Relaxed surfaces of Cs2Ba2Ga4Mg7F24 (Fd-3m)

Miller indices refer to the conventional cell with roughly a = 16.3 Å. A slab's termination, or an adsorbate's site, needn't be the most stable one. Unless it was free, the lattice is the bulk crystal's, which may come from another functional.

A (100) slab (8 Ba, 8 Cs, 96 F, 16 Ga and 28 Mg atoms), relaxed in r2SCAN with the first 76 atoms held:
156
Lattice="11.5886 0 0 0 11.5886 0 0 0 32.7687" pbc="T T F"
F 8.691 5.794 12.563
Ba 0 0 12.75
Ba 5.794 0 12.75
F 8.691 0 12.707
F 0 2.75 12.75
F 5.794 2.75 12.75
Cs 0 5.794 12.75
Cs 5.794 5.794 12.75
F 0 8.839 12.75
F 5.794 8.839 12.75
F 2.897 0 12.793
F 2.897 5.794 12.937
Ga 8.691 3.552 13.213
Ga 8.691 8.037 13.213
Mg 8.691 0 14.686
F 7.169 1.375 14.694
F 10.214 1.375 14.694
F 7.169 10.214 14.694
F 10.214 10.214 14.694
Mg 2.897 0 14.799
F 1.479 1.418 14.799
F 4.315 1.418 14.799
Mg 0.08 2.817 14.799
Mg 5.714 2.817 14.799
F 7.111 4.213 14.799
F 10.272 4.213 14.799
F 7.111 7.375 14.799
F 10.272 7.375 14.799
Mg 0.08 8.771 14.799
Mg 5.714 8.771 14.799
F 1.479 10.171 14.799
F 4.315 10.171 14.799
F 1.522 4.272 14.903
F 4.272 4.272 14.903
Mg 2.897 5.794 14.911
F 1.522 7.316 14.903
F 4.272 7.316 14.903
Ga 6.449 5.794 16.384
Ga 10.934 5.794 16.384
F 8.691 0 16.66
F 2.897 0 16.804
F 0.147 2.897 16.847
Ba 2.897 2.897 16.847
F 5.647 2.897 16.847
Cs 8.691 2.897 16.847
F 0.147 8.691 16.847
Ba 2.897 8.691 16.847
F 5.647 8.691 16.847
Cs 8.691 8.691 16.847
F 2.897 5.794 16.891
F 8.691 5.794 17.034
Ga 6.449 0 17.31
Ga 10.934 0 17.31
Mg 2.897 0 18.783
F 1.522 1.522 18.792
F 4.272 1.522 18.792
F 1.522 10.066 18.792
F 4.272 10.066 18.792
F 7.111 1.581 18.896
F 10.272 1.581 18.896
Mg 0.08 2.977 18.896
Mg 5.714 2.977 18.896
F 1.479 4.376 18.896
F 4.315 4.376 18.896
Mg 2.897 5.794 18.896
F 1.479 7.212 18.896
F 4.315 7.212 18.896
Mg 0.08 8.612 18.896
Mg 5.714 8.612 18.896
F 7.111 10.008 18.896
F 10.272 10.008 18.896
F 7.169 4.419 19
F 10.214 4.419 19
Mg 8.691 5.794 19.009
F 7.169 7.169 19
F 10.214 7.169 19
Cs 3.102 2.769 8.236
Cs 3.102 8.819 8.236
F 2.945 5.794 8.658
F 8.682 5.794 8.683
Ga 0.399 0 8.782
F 2.585 0 8.826
F 8.728 0 8.811
F 11.36 2.627 8.765
F 6.067 2.765 8.756
Ba 8.675 2.841 8.828
Ba 8.675 8.747 8.828
F 6.067 8.824 8.756
F 11.36 8.962 8.765
Ga 0.909 5.794 9.061
Ga 5.01 5.794 9.104
F 1.371 4.204 10.56
F 4.452 4.214 10.595
F 10.074 4.25 10.633
Mg 8.69 5.794 10.59
F 10.074 7.339 10.633
F 1.371 7.384 10.56
F 4.452 7.375 10.595
F 1.333 1.331 10.741
Mg 5.862 2.794 10.696
Mg 11.519 2.831 10.704
F 7.327 4.248 10.667
F 7.327 7.341 10.667
Mg 5.862 8.795 10.696
Mg 11.519 8.757 10.704
F 1.333 10.258 10.741
Mg 2.933 0 10.782
Mg 8.681 0 10.753
F 4.367 1.394 10.774
F 7.283 1.416 10.806
F 10.116 1.403 10.806
F 4.367 10.195 10.774
F 7.283 10.173 10.806
F 10.116 10.186 10.806
Ga 2.914 3.561 12.199
Ga 2.914 8.027 12.199
Ga 8.685 2.19 20.421
Ga 8.685 9.399 20.421
F 2.855 0 20.756
F 5.828 3.033 20.947
F 0.007 3.056 20.922
Ba 0.043 5.794 20.938
F 2.939 5.794 20.885
Ba 5.773 5.794 20.942
F 8.688 5.794 20.949
F 0.007 8.533 20.922
F 5.828 8.556 20.947
Cs 5.637 0 21.008
Cs 0.096 0 21.062
F 8.668 0 21.054
Ga 2.768 2.373 21.821
Ga 2.768 9.215 21.821
Mg 2.933 5.794 22.83
Mg 5.994 2.967 22.899
Mg 11.362 2.958 22.874
F 1.423 4.461 22.894
Mg 8.695 5.794 22.869
F 1.423 7.128 22.894
Mg 5.994 8.622 22.899
Mg 11.362 8.63 22.874
Mg 8.727 0 23.012
F 4.446 4.43 22.964
F 7.249 4.445 23.01
F 10.159 4.461 23
F 7.249 7.144 23.01
F 10.159 7.128 23
F 4.446 7.158 22.964
F 10.094 1.47 23.14
F 1.307 1.822 23.097
F 1.307 9.767 23.097
F 10.094 10.119 23.14
F 7.297 1.425 23.189
F 7.297 10.163 23.189
F 4.72 1.587 23.491
F 4.72 10.001 23.491
Ga 5.323 0 24.71

A (100) slab (8 Ba, 8 Cs, 96 F, 16 Ga and 28 Mg atoms), relaxed in r2SCAN with the first 68 atoms held:
156
Lattice="11.5886 0 0 0 11.5886 0 0 0 32.8555" pbc="T T F"
F 8.691 5.794 12.518
Ga 6.449 0 12.793
Ga 10.934 0 12.793
Mg 2.897 0 14.266
F 1.522 1.522 14.275
F 4.272 1.522 14.275
F 1.522 10.066 14.275
F 4.272 10.066 14.275
F 7.111 1.581 14.379
F 10.272 1.581 14.379
Mg 0.08 2.977 14.379
Mg 5.714 2.977 14.379
F 1.479 4.376 14.379
F 4.315 4.376 14.379
Mg 2.897 5.794 14.379
F 1.479 7.212 14.379
F 4.315 7.212 14.379
Mg 0.08 8.612 14.379
Mg 5.714 8.612 14.379
F 7.111 10.008 14.379
F 10.272 10.008 14.379
F 7.169 4.419 14.483
F 10.214 4.419 14.483
Mg 8.691 5.794 14.492
F 7.169 7.169 14.483
F 10.214 7.169 14.483
Ga 8.691 2.243 15.965
Ga 8.691 9.346 15.965
F 2.897 0 16.241
Cs 0 0 16.428
Cs 5.794 0 16.428
F 0 3.044 16.428
F 5.794 3.044 16.428
Ba 0 5.794 16.428
F 2.897 5.794 16.384
Ba 5.794 5.794 16.428
F 0 8.544 16.428
F 5.794 8.544 16.428
F 8.691 5.794 16.471
F 8.691 0 16.615
Ga 2.897 2.243 16.891
Ga 2.897 9.346 16.891
F 1.375 4.419 18.372
F 4.419 4.419 18.372
Mg 2.897 5.794 18.363
F 1.375 7.169 18.372
F 4.419 7.169 18.372
F 1.316 1.581 18.476
F 4.478 1.581 18.476
Mg 5.874 2.977 18.476
Mg 11.509 2.977 18.476
F 7.274 4.376 18.476
F 10.109 4.376 18.476
Mg 8.691 5.794 18.476
F 7.274 7.212 18.476
F 10.109 7.212 18.476
Mg 5.874 8.612 18.476
Mg 11.509 8.612 18.476
F 1.316 10.008 18.476
F 4.478 10.008 18.476
Mg 8.691 0 18.589
F 7.316 1.522 18.58
F 10.066 1.522 18.58
F 7.316 10.066 18.58
F 10.066 10.066 18.58
Ga 0.655 0 20.062
Ga 5.14 0 20.062
F 2.897 5.794 20.338
Cs 5.446 5.794 7.735
F 8.43 0 8.242
F 5.733 2.601 8.307
F 5.733 8.988 8.307
Ba 5.989 0 8.371
F 2.872 5.794 8.366
Ga 8.707 3.546 8.686
Ga 8.707 8.043 8.686
F 10.316 4.07 9.926
F 10.316 7.519 9.926
Mg 8.877 0 10.096
F 10.231 1.468 10.114
F 7.226 4.19 10.07
F 7.226 7.399 10.07
F 10.231 10.121 10.114
Mg 5.694 2.837 10.224
Mg 2.886 5.794 10.216
Mg 5.694 8.752 10.224
F 4.285 1.353 10.269
F 7.218 1.411 10.264
F 1.586 1.492 10.301
F 1.586 10.097 10.301
F 4.285 10.236 10.269
F 7.218 10.178 10.264
Mg 0.098 2.728 10.41
F 4.279 4.271 10.381
F 4.279 7.317 10.381
Mg 0.098 8.86 10.41
Mg 2.847 0 10.472
F 1.403 4.311 10.476
F 1.403 7.278 10.476
Ga 11.378 5.794 11.49
Ga 6.59 5.794 11.818
F 8.856 0 12.106
F 5.666 2.921 12.309
Cs 8.715 2.937 12.313
Ba 2.943 2.971 12.337
F 2.865 5.794 12.344
Ba 2.943 8.618 12.337
F 5.666 8.667 12.309
Cs 8.715 8.652 12.313
F 2.901 0 12.356
F 0.132 2.912 12.361
F 0.132 8.677 12.361
F 8.695 0 20.5
Cs 2.921 2.937 20.542
F 5.926 2.912 20.494
F 11.46 2.921 20.547
Ba 8.737 2.971 20.519
F 8.66 5.794 20.511
Ba 8.737 8.618 20.519
Cs 2.921 8.652 20.542
F 5.926 8.677 20.494
F 11.46 8.667 20.547
F 3.061 0 20.75
Ga 0.795 5.794 21.038
Ga 5.583 5.794 21.365
Mg 8.641 0 22.383
Mg 5.892 2.728 22.446
F 7.197 4.311 22.379
F 7.197 7.278 22.379
Mg 5.892 8.86 22.446
F 10.073 4.271 22.475
F 10.073 7.317 22.475
F 1.424 1.411 22.592
F 10.079 1.353 22.586
F 7.381 1.492 22.555
Mg 11.489 2.837 22.631
Mg 8.68 5.794 22.64
Mg 11.489 8.752 22.631
F 7.381 10.097 22.555
F 1.424 10.178 22.592
F 10.079 10.236 22.586
F 4.436 1.468 22.741
F 4.436 10.121 22.741
Mg 3.083 0 22.76
F 1.432 4.19 22.785
F 1.432 7.399 22.785
F 4.522 4.07 22.93
F 4.522 7.519 22.93
Ga 2.913 3.546 24.17
Ga 2.913 8.043 24.17
Ba 0.194 0 24.485
F 11.527 2.601 24.549
F 8.666 5.794 24.489
F 11.527 8.988 24.549
F 2.635 0 24.614
Cs 11.241 5.794 25.121

A (100) slab (8 Ba, 8 Cs, 96 F, 16 Ga and 28 Mg atoms), relaxed in r2SCAN with the first 67 atoms held:
156
Lattice="11.5886 0 0 0 11.5886 0 0 0 32.625" pbc="T T F"
F 2.897 5.794 12.518
Ga 8.691 3.552 12.793
Ga 8.691 8.037 12.793
Mg 8.691 0 14.266
F 7.169 1.375 14.275
F 10.214 1.375 14.275
F 7.169 10.214 14.275
F 10.214 10.214 14.275
Mg 2.897 0 14.379
F 1.479 1.418 14.379
F 4.315 1.418 14.379
Mg 0.08 2.817 14.379
Mg 5.714 2.817 14.379
F 7.111 4.213 14.379
F 10.272 4.213 14.379
F 7.111 7.375 14.379
F 10.272 7.375 14.379
Mg 0.08 8.771 14.379
Mg 5.714 8.771 14.379
F 1.479 10.171 14.379
F 4.315 10.171 14.379
F 1.522 4.272 14.483
F 4.272 4.272 14.483
Mg 2.897 5.794 14.492
F 1.522 7.316 14.483
F 4.272 7.316 14.483
Ga 6.449 5.794 15.965
Ga 10.934 5.794 15.965
F 8.691 0 16.241
F 2.897 0 16.384
F 0.147 2.897 16.428
Ba 2.897 2.897 16.428
F 5.647 2.897 16.428
Cs 8.691 2.897 16.428
F 0.147 8.691 16.428
Ba 2.897 8.691 16.428
F 5.647 8.691 16.428
Cs 8.691 8.691 16.428
F 2.897 5.794 16.471
F 8.691 5.794 16.615
Ga 6.449 0 16.891
Ga 10.934 0 16.891
Mg 2.897 0 18.363
F 1.522 1.522 18.372
F 4.272 1.522 18.372
F 1.522 10.066 18.372
F 4.272 10.066 18.372
F 7.111 1.581 18.476
F 10.272 1.581 18.476
Mg 0.08 2.977 18.476
Mg 5.714 2.977 18.476
F 1.479 4.376 18.476
F 4.315 4.376 18.476
Mg 2.897 5.794 18.476
F 1.479 7.212 18.476
F 4.315 7.212 18.476
Mg 0.08 8.612 18.476
Mg 5.714 8.612 18.476
F 7.111 10.008 18.476
F 10.272 10.008 18.476
F 7.169 4.419 18.58
F 10.214 4.419 18.58
Mg 8.691 5.794 18.589
F 7.169 7.169 18.58
F 10.214 7.169 18.58
Ga 8.691 2.243 20.062
Ga 8.691 9.346 20.062
Cs 2.897 2.634 7.847
Cs 2.897 8.955 7.847
F 6.074 2.802 8.337
F 11.308 2.802 8.337
F 8.691 5.794 8.276
F 6.074 8.787 8.337
F 11.308 8.787 8.337
F 2.897 0 8.404
F 8.691 0 8.444
Ba 8.691 2.795 8.426
Ba 8.691 8.794 8.426
Ga 0.693 5.794 8.748
Ga 5.101 5.794 8.748
F 1.294 4.312 10.091
F 4.501 4.312 10.091
F 1.294 7.277 10.091
F 4.501 7.277 10.091
F 7.293 4.292 10.232
F 10.09 4.292 10.232
Mg 8.691 5.794 10.189
F 7.293 7.297 10.232
F 10.09 7.297 10.232
Mg 2.897 0 10.306
Mg 5.84 2.798 10.261
Mg 11.543 2.798 10.261
Mg 5.84 8.791 10.261
Mg 11.543 8.791 10.261
Mg 8.691 0 10.381
F 1.43 1.433 10.412
F 4.365 1.433 10.412
F 7.276 1.43 10.433
F 10.107 1.43 10.433
F 1.43 10.155 10.412
F 4.365 10.155 10.412
F 7.276 10.159 10.433
F 10.107 10.159 10.433
Ga 2.897 3.471 11.883
Ga 2.897 8.118 11.883
F 8.691 5.794 12.177
Ba 0.03 0 12.318
Ba 5.764 0 12.318
F 8.691 0 12.34
F 0.093 2.795 12.331
F 5.701 2.795 12.331
Cs 0.017 5.794 12.337
Cs 5.777 5.794 12.337
F 0.093 8.794 12.331
F 5.701 8.794 12.331
F 2.897 0 12.364
F 2.897 0 20.297
F 5.818 3.001 20.512
F 11.565 3.001 20.512
Ba 0.058 5.794 20.525
F 2.897 5.794 20.527
Ba 5.736 5.794 20.525
F 8.691 5.794 20.525
F 5.818 8.587 20.512
F 11.565 8.587 20.512
Cs 0.158 0 20.561
Cs 5.636 0 20.561
F 8.691 0 20.653
Ga 2.897 2.663 21.414
Ga 2.897 8.926 21.414
F 1.382 4.295 22.377
F 4.412 4.295 22.377
Mg 8.691 5.794 22.445
F 1.382 7.293 22.377
F 4.412 7.293 22.377
Mg 6.018 2.952 22.473
Mg 11.365 2.952 22.473
Mg 6.018 8.637 22.473
Mg 11.365 8.637 22.473
Mg 8.691 0 22.594
F 7.237 4.448 22.563
F 10.146 4.448 22.563
F 7.237 7.14 22.563
F 10.146 7.14 22.563
Mg 2.897 5.794 22.724
F 7.292 1.431 22.772
F 10.091 1.431 22.772
F 7.292 10.157 22.772
F 10.091 10.157 22.772
F 1.11 1.594 22.991
F 4.684 1.594 22.991
F 1.11 9.995 22.991
F 4.684 9.995 22.991
Ga 0.615 0 24.263
Ga 5.179 0 24.263
F 2.897 5.794 24.517

A (111) slab (8 Ba, 8 Cs, 96 F, 16 Ga and 28 Mg atoms), relaxed in r2SCAN with the first 94 atoms held:
156
Lattice="11.5886 0 0 -5.7943 10.036 0 0 0 35.196" pbc="T T F"
F 7.274 0.854 12.946
F 10.109 0.854 12.946
F 1.375 0.964 12.921
F 4.419 0.964 12.921
Ba 0 3.345 12.921
Ba 5.794 3.345 12.921
F 8.691 3.31 12.946
F 2.897 3.381 12.896
F -1.375 5.727 12.921
F 7.169 5.727 12.921
F 1.479 5.837 12.896
F 4.315 5.837 12.896
Cs -2.897 8.363 12.921
F 0.147 8.363 12.921
Ba 2.897 8.363 12.921
F 5.647 8.363 12.921
Mg 2.897 1.765 14.039
Mg 0.08 6.645 14.039
Mg 5.714 6.645 14.039
Mg 8.691 1.673 14.104
F 2.897 0.153 15.178
F 1.375 2.552 15.166
F 4.419 2.552 15.166
F 0 4.933 15.166
F 5.794 4.933 15.166
F -1.316 7.451 15.178
F 7.111 7.451 15.178
F 1.522 7.569 15.166
F 4.272 7.569 15.166
F 8.691 0.035 15.261
F 7.274 2.491 15.261
F 10.109 2.491 15.261
Ga -2.897 5.774 15.554
Ga -5.14 9.658 15.554
Ga -0.655 9.658 15.554
Ga 2.897 5.018 16.088
Mg -0.08 3.299 16.404
Mg 5.874 3.299 16.404
Mg 2.897 8.456 16.404
F 1.316 4.105 17.544
F 4.478 4.105 17.544
F 2.897 6.843 17.544
F -0.147 1.673 17.652
Cs 2.897 1.673 17.652
F 5.942 1.673 17.652
Ba 8.691 1.673 17.652
F -1.522 4.054 17.652
F 7.316 4.054 17.652
Cs 0 6.691 17.652
Cs 5.794 6.691 17.652
F 1.522 9.327 17.652
F 4.272 9.327 17.652
F -2.897 6.538 17.76
F -4.478 9.276 17.76
F -1.316 9.276 17.76
Mg 5.874 0.046 18.9
Mg 11.509 0.046 18.9
Mg 8.691 4.926 18.9
Ga -2.897 8.363 19.216
Ga 0.655 3.723 19.75
Ga 5.14 3.723 19.75
Ga 2.897 7.608 19.75
F 7.274 0.854 20.043
F 10.109 0.854 20.043
F 8.691 3.31 20.043
F 1.375 0.794 20.138
F 4.419 0.794 20.138
F 2.897 3.193 20.126
F -1.522 5.812 20.138
F 7.316 5.812 20.138
F 1.316 5.931 20.126
F 4.478 5.931 20.126
F 0 8.448 20.138
F 5.794 8.448 20.138
Mg 8.691 1.673 21.2
Mg 2.897 1.58 21.265
Mg -0.08 6.737 21.265
Mg 5.874 6.737 21.265
Ba 0 0 22.383
Ba 5.794 0 22.383
F 8.691 0.035 22.358
F 1.375 2.381 22.383
F 4.419 2.381 22.383
F 7.274 2.491 22.358
F 10.109 2.491 22.358
Ba -2.897 5.018 22.383
F -0.147 5.018 22.383
Cs 2.897 5.018 22.383
F 5.942 5.018 22.383
F -4.315 7.545 22.408
F -1.479 7.545 22.408
F 1.375 7.655 22.383
F 4.419 7.655 22.383
F -2.897 10.001 22.408
Cs 5.798 0.002 7.955
Cs 11.585 0.002 7.955
Cs 8.691 5.014 7.955
F -1.403 2.535 8.379
F 7.197 2.535 8.379
Ba 2.897 5.018 8.431
F 2.897 9.984 8.379
F 1.519 2.61 8.489
F 4.275 2.61 8.489
F 0.123 5.029 8.489
F 5.672 5.029 8.489
F 1.501 7.415 8.489
F 4.294 7.415 8.489
Mg -0.009 3.34 9.486
Mg 5.803 3.34 9.486
Mg 2.897 8.374 9.486
Ga 8.691 1.673 9.73
Ga 2.897 1.496 10.066
Ga -0.153 6.779 10.066
Ga 5.947 6.779 10.066
F -2.897 6.4 10.469
F -4.597 9.345 10.469
F -1.197 9.345 10.469
F 0.012 1.779 10.727
F 5.782 1.779 10.727
F -1.35 4.139 10.727
F 7.145 4.139 10.727
F 1.488 4.204 10.679
F 4.306 4.204 10.679
F 2.897 6.645 10.679
F 1.535 9.136 10.727
F 4.26 9.136 10.727
Mg 5.848 0.031 11.729
Mg 11.535 0.031 11.729
Mg 8.691 4.956 11.729
Mg 2.897 5.018 11.811
Mg -0.075 3.302 23.456
Mg 5.869 3.302 23.456
Mg 2.897 8.45 23.456
Mg -2.897 8.363 23.701
F 0.029 1.673 24.578
F 5.765 1.673 24.578
F -1.433 4.207 24.578
F 7.228 4.207 24.578
F 1.434 9.174 24.578
F 4.36 9.174 24.578
F 1.383 4.144 24.695
F 4.411 4.144 24.695
F 2.897 6.766 24.695
F -2.897 6.572 24.787
F -4.449 9.259 24.787
F -1.345 9.259 24.787
Ga 2.897 2.613 25.119
Ga 0.814 6.221 25.119
Ga 4.98 6.221 25.119
Mg 5.996 0.116 25.623
Mg 11.387 0.116 25.623
Mg 8.691 4.785 25.623
F 6.9 0.639 27.14
F 10.482 0.639 27.14
F 8.691 3.741 27.14
Ga 8.691 1.673 28.087

A (110) slab (8 Ba, 8 Cs, 96 F, 16 Ga and 28 Mg atoms), relaxed in r2SCAN with the first 62 atoms held:
156
Lattice="11.5886 0 0 0 16.3887 0 0 0 27.8643" pbc="T T F"
Cs 0 0 12.462
Cs 5.794 0 12.462
F 8.691 0.187 12.462
Mg 8.691 2.161 12.462
Ga 0.655 3.634 12.462
Ga 5.14 3.634 12.462
F 8.691 4.141 12.462
F 2.897 4.284 12.462
Mg 8.691 6.146 12.462
Mg 2.897 6.259 12.462
Ba 0 8.194 12.462
F 2.897 8.238 12.462
Ba 5.794 8.194 12.462
F 8.691 8.151 12.462
Mg 8.691 10.13 12.462
Mg 2.897 10.243 12.462
F 8.691 12.104 12.462
F 2.897 12.248 12.462
Ga 6.449 12.754 12.462
Ga 10.934 12.754 12.462
Mg 2.897 14.227 12.462
F 2.897 16.202 12.462
F 1.375 6.25 13.837
F 4.419 6.25 13.837
F 7.169 10.139 13.837
F 10.214 10.139 13.837
F 7.274 6.146 13.88
F 10.109 6.146 13.88
F 1.479 10.243 13.88
F 4.315 10.243 13.88
F 1.316 2.049 14.043
F 4.478 2.049 14.043
F 7.316 2.153 13.984
F 10.066 2.153 13.984
F 1.522 14.236 13.984
F 4.272 14.236 13.984
F 7.111 14.34 14.043
F 10.272 14.34 14.043
Ga 2.897 0.463 14.705
Ga 8.691 15.926 14.705
F 0 8.194 15.212
F 5.794 8.194 15.212
Mg 5.874 6.146 15.279
Mg 11.509 6.146 15.279
Mg 0.08 10.243 15.279
Mg 5.714 10.243 15.279
Mg 5.874 2.049 15.439
Mg 11.509 2.049 15.439
Cs 2.897 4.097 15.359
F 5.942 4.097 15.359
Ba 8.691 4.097 15.359
F 11.441 4.097 15.359
F 0.147 12.292 15.359
Ba 2.897 12.292 15.359
F 5.647 12.292 15.359
Cs 8.691 12.292 15.359
Mg 0.08 14.34 15.439
Mg 5.714 14.34 15.439
F 0 0 15.506
F 5.794 0 15.506
Ga 2.897 7.732 16.014
Ga 8.691 8.657 16.014
F 7.202 2.408 8.127
F 10.181 2.408 8.127
F 1.408 13.98 8.127
F 4.386 13.98 8.127
F 1.522 6.495 8.334
F 4.272 6.495 8.334
F 7.316 9.894 8.334
F 10.066 9.894 8.334
Ga 2.897 7.927 8.386
Ga 8.691 8.461 8.386
Cs 2.897 3.968 8.455
Cs 8.691 12.42 8.455
F 5.937 4.39 9.344
F 11.446 4.39 9.344
F 0.142 11.999 9.344
F 5.652 11.999 9.344
F 0 0 9.387
F 5.794 0 9.387
Ba 8.691 4.045 9.418
Ba 2.897 12.343 9.418
Mg 6.088 1.921 9.496
Mg 11.295 1.921 9.496
Mg 0.294 14.468 9.496
Mg 5.501 14.468 9.496
F 0 8.194 9.738
F 5.794 8.194 9.738
Mg 0.157 6.234 9.755
Mg 5.637 6.234 9.755
Mg 5.952 10.154 9.755
Mg 11.431 10.154 9.755
Ga 2.897 0.516 10.071
Ga 8.691 15.873 10.071
F 1.451 2.093 10.278
F 4.343 2.093 10.278
F 7.245 14.295 10.278
F 10.137 14.295 10.278
F 7.256 6.185 10.948
F 10.127 6.185 10.948
F 1.462 10.204 10.948
F 4.333 10.204 10.948
F 7.315 2.205 10.96
F 10.068 2.205 10.96
F 1.521 14.184 10.96
F 4.273 14.184 10.96
F 1.453 6.27 11.13
F 4.342 6.27 11.13
F 7.247 10.118 11.13
F 10.136 10.118 11.13
F 1.427 6.39 16.539
F 4.367 6.39 16.539
F 7.221 9.999 16.539
F 10.162 9.999 16.539
F 7.326 2.075 16.723
F 10.057 2.075 16.723
F 7.236 6.026 16.735
F 10.147 6.026 16.735
F 1.442 10.363 16.735
F 4.353 10.363 16.735
F 1.532 14.313 16.723
F 4.262 14.313 16.723
F 1.353 1.907 16.823
F 4.442 1.907 16.823
F 7.147 14.482 16.823
F 10.236 14.482 16.823
Mg 8.691 5.935 17.964
Mg 2.897 10.453 17.964
F 8.691 4.068 18.091
F 2.897 12.321 18.091
F 8.691 0.058 18.222
Mg 2.897 1.968 18.2
Mg 8.691 2.072 18.226
Mg 2.897 14.316 18.226
Mg 8.691 14.421 18.2
F 2.897 16.331 18.222
Ba 0 0 18.305
Ba 5.794 0 18.305
F 2.897 3.832 18.279
F 8.691 12.557 18.279
Cs 0 8.194 18.683
Cs 5.794 8.194 18.683
F 8.691 7.318 19.134
F 2.897 9.07 19.134
F 7.078 2.107 19.371
F 10.305 2.107 19.371
F 1.283 14.282 19.371
F 4.511 14.282 19.371
F 1.381 1.904 19.534
F 4.414 1.904 19.534
Ga 0.269 3.546 19.526
Ga 5.525 3.546 19.526
Ga 6.063 12.843 19.526
Ga 11.319 12.843 19.526
F 7.175 14.485 19.534
F 10.208 14.485 19.534
